Relaxed surfaces of V3MgSi2O8 (Cmcm)

Miller indices refer to the conventional cell with roughly a = 11.6 Å, b = 16.4 Å, c = 5.8 Å. A slab's termination, or an adsorbate's site, needn't be the most stable one. Unless it was free, the lattice is the bulk crystal's, which may come from another functional.

A (010) slab (8 Mg, 64 O, 16 Si and 24 V atoms), relaxed in r2SCAN+U with the first 46 atoms held:
112
Lattice="5.7261 0 0 -0.0057 11.7166 0 0 0 30.0595" pbc="T T F"
O 4.26 1.344 11.547
O 4.27 4.513 11.542
O 4.313 7.203 11.542
O 4.323 10.372 11.547
Si 4.295 0 12.491
Si 4.292 5.858 12.514
O 5.619 0.023 13.455
V 1.474 1.448 13.53
Mg 1.419 4.392 13.525
O 2.928 5.858 13.466
O 5.655 5.859 13.466
Mg 1.439 7.324 13.525
V 1.384 10.269 13.53
O 2.965 11.694 13.455
O 5.653 2.938 13.577
O 2.957 2.953 13.619
O 2.931 8.779 13.577
O 5.626 8.764 13.619
Si 4.316 2.922 14.555
Si 4.267 8.794 14.555
O 4.309 1.581 15.521
O 4.315 4.271 15.505
O 4.269 7.446 15.505
O 4.275 10.135 15.521
V 2.858 0.026 15.576
O 1.415 4.277 15.649
V 2.866 5.832 15.594
V 5.718 5.885 15.594
O 1.443 7.44 15.649
V 0 11.69 15.576
O 1.409 1.588 15.666
O 1.449 10.129 15.666
Si 1.407 2.936 16.616
Si 1.451 8.78 16.616
Mg 4.305 1.466 17.645
O 0.071 2.92 17.593
O 2.766 2.905 17.551
V 4.25 4.41 17.64
V 4.334 7.306 17.64
O 0.091 8.811 17.551
O 2.787 8.796 17.593
Mg 4.279 10.251 17.645
O 0.068 -0.001 17.705
O 2.795 0.001 17.705
O 0.105 5.836 17.716
O 2.753 5.881 17.716
V 5.707 0.038 7.442
O 4.26 1.253 7.37
O 4.289 4.623 7.432
O 4.295 7.094 7.432
O 4.323 10.464 7.371
V 2.874 11.679 7.443
O 1.436 1.523 7.488
O 1.445 4.353 7.481
V 5.703 5.847 7.466
V 2.88 5.871 7.465
O 1.411 7.364 7.481
O 1.421 10.194 7.488
Si 1.454 2.939 8.353
Si 1.403 8.778 8.353
O 0.095 2.958 9.313
O 2.762 8.759 9.313
V 4.338 1.46 9.408
O 2.793 2.941 9.351
Mg 4.286 4.37 9.429
Mg 4.298 7.347 9.429
O 0.064 8.776 9.351
V 4.245 10.257 9.408
O 2.758 0.019 9.483
O 0.074 5.86 9.504
O 2.783 5.857 9.504
O 0.099 11.697 9.484
Si 1.431 0 10.454
Si 1.429 5.858 10.459
O 1.399 1.341 11.394
V 5.685 2.923 11.428
O 1.407 4.512 11.419
O 1.45 7.205 11.419
V 2.898 8.793 11.428
O 1.459 10.376 11.394
V 2.821 2.925 11.499
V 0.037 8.791 11.499
Si 1.432 0 18.637
Si 1.429 5.858 18.684
O 1.449 1.354 19.589
O 1.46 4.515 19.638
O 1.397 7.202 19.638
O 1.408 10.363 19.589
V 0.033 2.934 19.734
V 2.898 2.932 19.657
V 2.824 8.782 19.734
V 5.685 8.784 19.657
O 4.315 1.354 19.759
O 4.322 4.51 19.786
O 4.261 7.207 19.786
O 4.269 10.363 19.759
Si 4.295 0 20.753
Si 4.292 5.858 20.757
Mg 1.435 1.367 21.634
Mg 1.422 10.35 21.634
O 2.92 0.003 21.659
V 1.403 4.479 21.742
O 2.963 5.84 21.695
O 5.621 5.877 21.695
V 1.454 7.237 21.742
O 5.663 11.714 21.659
O 2.9 2.887 21.807
O 5.684 8.829 21.807
O 5.661 2.875 21.861
O 2.923 8.841 21.862
Si 4.262 2.917 22.787
Si 4.321 8.799 22.787

A (201) slab (12 Mg, 96 O, 24 Si and 36 V atoms), relaxed in r2SCAN+U:
168
Lattice="11.6071 0 0 -0.0494 11.607 0 0 0 26.8923" pbc="T T F"
O 0.126 0.118 7.289
O 2.693 0.071 7.253
O 0.222 5.737 7.268
O 8.376 5.773 7.314
O 2.764 5.892 7.348
O 8.516 0.023 7.389
V 10.098 0.945 7.405
O 5.839 5.719 7.426
V 4.228 10.762 7.42
O 5.912 11.506 7.372
V 4.243 4.859 7.467
Mg 10.107 5.756 7.821
Si 1.424 0.044 8.224
Si 1.445 5.826 8.254
Si 7.164 5.776 8.319
Si 7.178 11.577 8.343
O 1.394 10.251 9.147
O 1.443 1.399 9.221
O 1.415 7.218 9.208
O 7.176 7.203 9.247
O 7.202 1.397 9.256
V 2.925 2.882 9.349
V 8.699 2.919 9.333
V -0.009 2.975 9.262
O 7.185 4.374 9.313
O 1.474 4.466 9.276
V 8.747 8.686 9.334
V 11.5 8.725 9.35
O 7.195 10.166 9.276
O 10.172 1.353 9.406
Mg 5.709 2.868 9.43
O 10.138 7.081 9.444
V 2.899 8.693 9.377
Mg 5.7 8.666 9.422
O 4.33 10.3 9.431
O 10.123 10.256 9.448
O 4.356 1.404 9.496
O 4.346 4.496 9.49
O 10.129 4.512 9.47
O 4.327 7.219 9.567
Si 10.132 11.594 10.347
Si 4.379 0.058 10.387
Si 4.339 5.864 10.448
Si 10.142 5.81 10.494
O 5.745 0.026 11.313
O 8.828 0.043 11.28
O 11.527 0.028 11.301
V 1.45 10.207 11.294
O 3.045 0.023 11.363
V 1.489 1.457 11.379
V 7.297 1.494 11.418
O 11.553 2.945 11.395
O 8.844 2.956 11.438
Mg 1.49 4.382 11.387
Mg 7.252 4.392 11.406
O 2.977 5.819 11.404
O 5.726 5.821 11.364
O 8.764 5.826 11.393
O 11.533 5.808 11.365
V 1.45 7.297 11.359
V 7.242 7.336 11.393
O 8.829 8.745 11.437
O 11.502 8.741 11.436
V 7.242 10.173 11.436
O 3.037 2.959 11.475
O 5.751 2.955 11.485
O 3.015 8.762 11.491
O 5.686 8.759 11.494
Si 4.396 2.951 12.439
Si 10.209 2.957 12.376
Si 10.167 8.758 12.396
Si 4.356 8.752 12.466
O 10.208 4.302 13.331
O 10.182 7.419 13.341
O 10.155 10.094 13.35
V 0.023 0.071 13.426
Mg 2.958 0.06 13.435
V 5.864 0.053 13.416
V 8.785 0.082 13.371
O 4.395 1.601 13.402
O 10.214 1.642 13.366
O 4.395 4.314 13.385
O 4.382 7.399 13.42
O 4.35 10.117 13.396
O 1.516 1.621 13.508
O 1.516 4.335 13.49
O 7.304 4.294 13.526
V 0.047 5.883 13.477
Mg 2.953 5.876 13.458
V 5.888 5.865 13.466
V 8.733 5.854 13.521
O 1.511 7.426 13.497
O 7.313 7.449 13.543
O 1.48 10.144 13.472
O 7.31 1.634 13.562
O 7.286 10.124 13.551
Si 1.505 8.791 14.427
Si 1.515 2.985 14.453
Si 7.308 2.979 14.517
Si 7.301 8.785 14.496
O 0.16 2.981 15.407
O 2.873 2.977 15.418
O 0.176 8.784 15.399
O 2.846 8.781 15.401
O 0.184 0.115 15.528
O 2.934 0.117 15.489
O 5.985 0.128 15.527
O 8.754 0.11 15.5
Mg 10.266 1.544 15.487
Mg 4.421 1.554 15.505
O 5.965 2.991 15.497
O 8.674 2.98 15.454
V 10.221 4.442 15.474
V 4.421 4.479 15.513
O 2.865 5.913 15.529
V 10.226 7.37 15.456
O 5.967 8.802 15.456
O 8.64 8.798 15.455
V 4.411 10.246 15.533
V 10.227 10.207 15.499
O 0.166 5.91 15.58
O 5.991 5.908 15.591
O 8.689 5.893 15.612
V 4.412 7.336 15.599
Si 1.572 0.072 16.444
Si 7.376 0.126 16.398
Si 1.532 5.878 16.505
Si 7.336 5.949 16.546
O 1.535 10.324 17.325
O 1.565 1.44 17.402
O 7.389 1.423 17.423
O 1.555 4.532 17.396
O 7.345 7.287 17.445
O 7.33 10.462 17.448
Mg 0.201 3.068 17.462
V 2.985 3.054 17.543
O 7.346 4.583 17.486
O 1.531 7.243 17.462
V 5.968 8.818 17.543
Mg 0.161 8.877 17.47
V 2.963 8.85 17.515
O 4.436 1.47 17.616
O 10.333 1.562 17.58
V 5.92 2.961 17.63
V 8.819 3.017 17.559
O 10.316 4.539 17.636
O 10.273 7.377 17.617
V 8.721 8.857 17.558
O 10.292 10.339 17.645
O 4.467 4.537 17.671
O 4.467 7.292 17.745
O 4.446 10.325 17.684
Si 10.291 5.966 18.55
Si 4.466 0.11 18.638
Si 10.354 0.16 18.573
Si 4.487 5.892 18.669
Mg 7.41 0.18 19.071
V 1.668 1.077 19.425
O 3.147 0.044 19.545
O 0.072 0.217 19.466
V 7.419 4.991 19.487
O 9.002 5.913 19.503
O 11.556 6.037 19.521
V 1.633 6.781 19.473
O 5.689 0.199 19.625
O 9.142 0.163 19.578
O 5.784 5.818 19.603
O 3.218 5.865 19.64

A (010) slab (8 Mg, 64 O, 16 Si and 24 V atoms), relaxed in r2SCAN+U with the first 44 atoms held:
112
Lattice="5.7261 0 0 -0.0057 11.7166 0 0 0 30.0658" pbc="T T F"
O 1.409 1.588 11.547
O 1.449 10.129 11.547
Si 1.407 2.936 12.497
Si 1.451 8.78 12.497
O 2.766 2.905 13.432
O 0.091 8.811 13.432
Mg 4.305 1.466 13.527
O 0.071 2.92 13.474
V 4.25 4.41 13.522
V 4.334 7.306 13.522
O 2.787 8.796 13.474
Mg 4.279 10.251 13.527
O 0.068 -0.001 13.586
O 2.795 0.001 13.586
O 0.105 5.836 13.597
O 2.753 5.881 13.597
Si 1.432 0 14.538
Si 1.429 5.858 14.561
O 1.453 1.345 15.51
V 2.902 2.933 15.543
O 1.463 4.514 15.505
O 1.394 7.203 15.505
V 5.682 8.784 15.543
O 1.404 10.372 15.51
O 4.316 1.345 15.649
V 0.039 2.933 15.615
V 2.818 8.784 15.615
O 4.267 10.372 15.649
O 4.326 4.514 15.653
O 4.258 7.203 15.653
Si 4.295 0 16.621
Si 4.292 5.858 16.597
O 2.931 -0.001 17.572
O 5.658 0.001 17.572
Mg 1.441 1.466 17.632
V 1.387 4.41 17.637
O 2.968 5.836 17.561
O 5.616 5.881 17.561
V 1.471 7.306 17.637
Mg 1.416 10.251 17.632
O 2.934 2.92 17.684
O 5.629 2.905 17.726
O 2.954 8.811 17.726
O 5.65 8.796 17.684
O 4.26 1.416 7.435
O 1.382 1.659 7.372
V 5.71 2.936 7.428
O 1.419 4.152 7.434
O 1.438 7.566 7.433
V 2.874 8.781 7.428
O 1.475 10.058 7.371
O 4.323 10.301 7.435
V 2.806 2.898 7.48
O 4.271 4.442 7.517
O 4.312 7.275 7.517
V 0.051 8.82 7.481
Si 4.294 0 8.292
Si 4.292 5.858 8.39
O 5.613 0.026 9.294
O 2.971 11.691 9.294
V 1.475 1.423 9.4
Mg 1.421 4.412 9.422
O 2.923 5.859 9.355
O 5.661 5.858 9.355
Mg 1.436 7.305 9.422
V 1.383 10.294 9.401
O 2.96 2.927 9.511
O 5.653 2.918 9.477
O 2.931 8.799 9.477
O 5.623 8.79 9.511
Si 4.317 2.909 10.452
Si 4.266 8.808 10.452
V 2.855 0.027 11.438
O 4.308 1.572 11.414
O 4.313 4.261 11.388
O 4.27 7.455 11.388
O 4.275 10.144 11.415
V 0.002 11.69 11.438
O 1.415 4.278 11.532
V 2.87 5.832 11.476
V 5.714 5.884 11.476
O 1.442 7.438 11.533
Si 4.27 2.932 18.653
Si 4.313 8.785 18.653
O 4.274 1.588 19.619
O 4.281 4.286 19.592
O 4.303 7.43 19.591
O 4.31 10.129 19.619
V 5.723 0.026 19.712
V 0.003 5.835 19.672
V 2.854 5.881 19.672
V 2.861 11.691 19.712
O 1.442 1.572 19.759
O 1.445 4.276 19.777
O 1.412 7.441 19.777
O 1.416 10.144 19.759
Si 1.449 2.919 20.752
Si 1.408 8.797 20.751
Mg 4.297 4.293 21.638
Mg 4.286 7.423 21.636
V 4.327 1.507 21.721
O 0.088 2.95 21.663
O 2.806 2.941 21.669
O 0.051 8.776 21.669
O 2.769 8.767 21.663
V 4.256 10.209 21.721
O 0.018 5.858 21.81
O 2.839 5.861 21.81
O 2.766 0.022 21.856
O 0.091 11.694 21.856
Si 1.429 5.864 22.74
Si 1.432 -0.001 22.848

A (130) slab (12 Mg, 96 O, 24 Si and 36 V atoms, net moment 4 μB), relaxed in r2SCAN+U:
168
Lattice="5.7261 0 0 -0.0086 19.4043 0 0 0 29.4647" pbc="T T F"
Mg 1.447 17.217 7.629
O 2.944 16.024 7.934
O 5.671 16.029 7.93
O 4.305 1.26 8.037
O 1.464 1.624 8.025
O 0.113 6.457 8.025
O 4.311 11.067 8.039
O 2.768 6.594 8.053
O 1.389 10.786 8.119
Si 1.445 3.255 8.194
Si 4.284 12.7 8.172
Mg 4.269 5.526 8.419
V 0.1 0.17 8.463
V 2.819 0.16 8.499
V 1.452 14.622 8.471
V 2.92 9.615 8.595
V 5.652 9.746 8.678
Si 1.416 6.77 8.848
Si 4.307 16.391 8.76
O 0.041 3.679 8.995
O 2.848 3.714 9.033
O 2.934 13.205 9.028
O 5.63 13.242 9.002
O 4.306 18.056 8.999
O 1.37 8.427 9.298
O 1.421 18.153 9.375
O 4.353 8.487 9.504
V 4.294 2.381 9.679
V 1.402 11.949 9.741
O 4.293 15.585 10.231
O 0.073 0.981 10.396
O 2.759 0.996 10.395
O 1.439 5.907 10.354
O 1.405 15.643 10.361
O 4.281 5.991 10.48
O 2.925 10.664 10.485
O 5.639 10.68 10.517
Si 1.404 17.254 10.745
Si 4.303 7.6 10.849
V 5.685 4.505 10.926
V 2.846 14.179 10.937
V 4.243 19.02 10.944
V 2.87 4.518 10.965
V -0.001 14.137 10.967
Mg 1.444 9.33 11.106
Si 1.416 1.402 11.266
Si 4.263 11.093 11.347
O 1.414 3.02 11.534
O 4.273 12.73 11.612
O 0.05 17.644 11.601
O 2.776 17.608 11.577
O 4.266 3.063 11.674
O 2.925 7.985 11.697
O 5.672 7.98 11.715
O 1.448 12.773 11.755
Mg 4.296 16.355 12.243
Mg 1.425 6.675 12.28
O 1.449 0.564 12.683
O 4.323 0.611 12.83
O 4.277 10.303 12.792
O 2.965 5.382 12.908
O 5.655 5.366 12.908
O 1.443 10.339 12.938
O 0.063 15.063 12.904
O 2.783 15.058 12.897
Si 4.289 2.235 13.101
Si 1.452 11.966 13.201
V 2.889 18.554 13.448
V 1.472 3.996 13.451
Mg 4.28 13.718 13.492
V 0.028 18.585 13.508
V 2.88 8.866 13.588
V 5.711 8.914 13.568
Si 4.315 5.767 13.787
Si 1.424 15.465 13.776
O 2.962 2.612 13.977
O 5.617 2.656 13.956
O 0.091 12.391 14.034
O 4.307 7.383 14.132
O 2.791 12.393 14.077
O 1.443 17.096 14.093
O 1.422 7.488 14.248
O 4.304 17.164 14.232
V 1.377 1.363 14.677
V 4.34 11.069 14.788
O 4.295 4.944 15.216
O 1.405 14.672 15.233
O 1.41 5.049 15.333
O 2.927 0.038 15.388
O 5.627 0.04 15.431
O 4.266 14.74 15.372
O 0.1 9.776 15.509
O 2.756 9.82 15.488
Si 1.402 6.664 15.677
Si 4.285 16.371 15.689
V 0.007 3.518 15.897
V 2.837 3.565 15.877
V 4.245 8.436 16.013
V 2.82 13.282 16.017
V 5.681 13.251 15.957
Mg 1.429 18.118 15.973
Si 4.266 0.465 16.264
Si 1.428 10.197 16.364
O 4.274 2.093 16.527
O 2.753 7.05 16.557
O 0.062 7.066 16.557
O 1.395 11.821 16.634
O 2.926 16.777 16.568
O 5.646 16.773 16.56
O 1.44 2.129 16.673
O 4.269 11.868 16.782
Mg 4.292 5.757 17.185
Mg 1.413 15.481 17.222
O 0.046 4.452 17.75
O 4.261 19.063 17.71
O 2.793 4.446 17.768
O 1.451 9.369 17.79
O 4.303 9.411 17.931
O 2.932 14.228 17.888
O 5.659 14.192 17.864
O 1.436 19.106 17.853
Si 1.455 1.339 18.118
Si 4.302 11.029 18.199
Mg 4.273 3.101 18.358
V 0.033 7.927 18.539
V 2.848 7.914 18.5
V 1.466 12.816 18.52
V 2.863 17.657 18.527
V 5.71 17.699 18.498
Si 1.414 4.832 18.616
Si 4.305 14.582 18.72
O 0.079 1.751 18.948
O 2.792 1.768 18.98
O 1.437 6.441 18.985
O 4.279 6.525 19.111
O 2.959 11.435 19.07
O 5.645 11.45 19.069
O 4.304 16.193 19.104
O 1.416 16.251 19.234
V 4.315 0.483 19.724
V 1.424 10.05 19.786
O 1.364 3.945 19.961
O 4.288 13.683 20.09
O 4.347 4.004 20.166
O 2.87 8.718 20.432
O 2.775 18.631 20.437
O 5.676 8.752 20.469
O 1.403 13.78 20.466
O 0.079 18.594 20.462
Si 4.302 5.661 20.616
Si 1.402 15.445 20.705
V 0.065 2.685 20.787
V 2.797 2.816 20.87
Mg 1.449 6.906 21.046
V 2.899 12.272 20.965
V 5.617 12.261 21.002
V 4.257 17.214 20.994
O 4.328 1.646 21.346
Si 4.273 9.177 21.271
Si 1.425 19.136 21.293
O 1.406 1.365 21.425
O 2.95 5.837 21.412
O 5.604 5.975 21.44
O 4.253 10.808 21.44
O 1.413 11.172 21.428
O 0.038 15.807 21.534
O 2.765 15.812 21.53
Mg 4.262 14.619 21.836

A (111) slab (12 Mg, 96 O, 24 Si and 36 V atoms), relaxed in r2SCAN+U:
168
Lattice="10.098 0 0 3.3023 11.1274 0 0 0 29.2734" pbc="T T F"
Mg 7.431 5.469 7.624
O 6.727 7.22 7.936
O 11.479 7.161 7.88
O 5.078 1.689 7.993
O 5.94 4.279 7.976
O 11.016 4.277 8.029
O 7.502 9.831 7.981
O 12.612 9.936 7.979
O 9.808 1.562 8.097
Si 4.083 9.465 8.128
Si 2.474 3.818 8.17
V 3.72 0.475 8.432
V 4.994 6.146 8.526
V 10.135 6.07 8.502
V 10.867 8.927 8.526
V 8.41 0.491 8.557
Mg 9.361 3.354 8.634
Si 5.871 2.856 8.805
Si 7.5 8.409 8.759
O 2.57 2.309 8.93
O 5.013 10.631 8.895
O 7.455 2.363 9.03
O 3.306 4.987 9.047
O 9.067 7.896 9.004
O 4.141 8.028 8.988
O 8.377 5.065 9.299
O 10.056 10.702 9.315
V 2.458 6.857 9.631
V 0.886 1.281 9.722
O 6.773 8.593 10.249
O 4.357 0.244 10.349
O 5.104 3.086 10.283
O 9.265 0.156 10.398
O 10.878 5.722 10.433
O 5.993 5.812 10.369
O 11.779 8.7 10.393
O 10.168 3.124 10.475
Si 7.549 5.337 10.71
Si 9.234 10.902 10.688
V 3.349 2.049 10.915
V 8.419 2.038 10.945
V 5.026 7.645 10.94
V 10.028 7.627 10.925
V 5.823 10.371 10.856
Mg 4.19 4.834 10.952
Si 12.559 9.868 11.241
Si 10.928 4.313 11.311
O 2.403 3.866 11.537
O 7.529 3.906 11.531
O 4.019 9.425 11.524
O 9.17 9.481 11.534
O 6.663 0.977 11.563
O 8.321 6.523 11.565
O 3.289 6.593 11.627
O 1.651 1.01 11.675
Mg 5.874 2.78 12.191
Mg 7.516 8.352 12.192
O 10.121 4.543 12.737
O 11.769 10.091 12.657
O 4.212 1.64 12.841
O 9.377 1.687 12.809
O 5.08 4.613 12.836
O 11.016 7.268 12.802
O 6.714 10.166 12.821
O 5.859 7.212 12.868
Si 0.838 1.237 13.081
Si 2.487 6.806 13.059
V 3.362 3.5 13.424
V 8.381 3.475 13.417
Mg 9.23 6.296 13.424
V 4.968 9.086 13.426
V 10.071 9.069 13.43
V 7.583 0.737 13.474
Si 4.2 0.216 13.68
Si 5.854 5.786 13.721
O 1.602 2.42 13.921
O 2.495 5.396 13.918
O 7.424 5.318 13.994
O 3.264 7.952 13.96
O 9.055 10.872 13.98
O 4.138 10.971 13.954
O 6.646 2.513 14.138
O 8.325 8.058 14.103
V 12.555 9.809 14.582
V 10.945 4.263 14.692
O 3.454 0.432 15.135
O 5.077 6.014 15.17
O 9.263 3.101 15.319
O 4.347 3.2 15.294
O 10.138 6.12 15.313
O 5.978 8.755 15.279
O 8.498 0.525 15.352
O 10.907 8.676 15.356
Si 5.9 2.729 15.593
Si 7.548 8.286 15.553
V 2.517 2.208 15.799
V 3.331 5.003 15.844
V 8.434 4.986 15.847
Mg 4.172 7.776 15.849
V 10.04 10.572 15.85
V 5.021 10.597 15.856
Si 9.262 1.708 16.192
Si 10.915 7.266 16.214
O 5.887 1.305 16.433
O 7.543 6.86 16.406
O 8.322 9.46 16.437
O 0.722 1.258 16.464
O 6.688 3.906 16.453
O 2.386 6.804 16.471
O 3.281 9.529 16.536
O 1.633 3.981 16.617
Mg 4.226 0.165 17.082
Mg 5.886 5.72 17.082
O 8.448 1.935 17.598
O 10.113 7.479 17.647
O 3.436 1.968 17.711
O 4.232 4.591 17.739
O 9.383 4.647 17.749
O 5.081 7.55 17.708
O 5.873 10.166 17.742
O 10.999 10.206 17.736
Si 10.941 4.204 18.033
Si 12.572 9.759 17.962
V 1.681 0.906 18.328
V 3.374 6.445 18.348
V 8.376 6.427 18.334
Mg 9.212 9.238 18.322
V 6.75 0.895 18.359
V 7.579 3.701 18.417
Si 4.168 3.17 18.585
Si 5.853 8.735 18.563
O 2.524 8.35 18.841
O 13.332 10.948 18.798
O 5.742 2.701 18.925
O 0.835 2.788 18.875
O 1.623 5.372 18.881
O 7.409 8.26 18.905
O 6.629 5.479 19.024
O 8.298 10.986 18.99
V 9.213 1.664 19.551
V 10.944 7.215 19.643
O 3.346 3.37 19.958
O 5.025 9.007 19.975
O 2.645 0.582 20.243
O 10.095 9.086 20.226
O 7.53 0.636 20.343
O 9.261 6.044 20.285
O 4.335 6.176 20.27
O 8.389 3.441 20.378
Si 4.229 0.089 20.469
Si 5.902 5.663 20.515
Mg 4.041 10.718 20.639
V 1.689 2.453 20.716
V 2.535 5.145 20.747
V 8.408 7.926 20.747
V 6.38 2.47 20.842
V 3.267 8.002 20.771
Si 9.319 4.607 21.145
Si 10.928 10.254 21.104
O 10.39 1.383 21.176
O 12.484 9.795 21.245
O 5.022 1.255 21.281
O 10.887 4.136 21.295
O 5.9 4.241 21.292
O 6.675 6.852 21.338
O 7.462 9.793 21.298
O 12.02 6.911 21.394
Mg 5.971 8.603 21.649
